Relaxed structures: Im-3m Cr(100) on Fm-3m MgO(100)

1 cell of Cr(100) on 1 of MgO(100), with [001] along [011]; the film is strained by +0.3% and +0.3% in the plane and −0.3% along its normal. The learned potential PET-MAD placed the film on the substrate, for up to three pairs of terminations. DFT then relaxed up to 6 Å on each side of the interface, with the rest of the substrate held and the rest of the film rigid, and the same atoms of each slab alone.

The interface (Cr8Mg9O9), relaxed in r2SCAN+rVV10:
26
Lattice="2.9591 0 0 0 2.9591 0 0 0 43.2" pbc="T T F"
Mg 2.956 0 7.076
O 1.477 1.479 7.06
Mg 1.477 1.479 9.165
O 2.956 2.958 9.183
O 1.478 1.479 11.277
Mg 2.957 2.959 11.259
O 0 0 13.359
Mg 1.48 1.48 13.359
Mg 0 0 15.451
O 1.48 1.48 15.451
O 0 0 17.544
Mg 1.48 1.48 17.544
Mg 0.001 0 19.639
O 1.48 1.479 19.641
Mg 1.481 1.479 21.731
O 0.002 2.959 21.742
O 1.482 1.479 23.814
Mg 0.003 2.959 23.867
Cr 1.482 1.479 25.902
Cr 0.003 2.958 27.264
Cr 1.483 1.479 28.785
Cr 0.004 2.958 30.247
Cr 1.483 1.479 31.73
Cr 0.004 2.958 33.201
Cr 1.483 1.479 34.672
Cr 0.004 2.958 36.143

The strained slab of Im-3m Cr(100) alone (Cr8), relaxed in r2SCAN+rVV10:
8
Lattice="2.9591 0 0 0 2.9591 0 0 0 24" pbc="T T F"
Cr 1.484 1.479 6.839
Cr 0.005 2.959 8.294
Cr 1.484 1.479 9.785
Cr 0.005 2.959 11.261
Cr 1.484 1.479 12.735
Cr 0.005 2.959 14.206
Cr 1.484 1.479 15.677
Cr 0.005 2.959 17.148
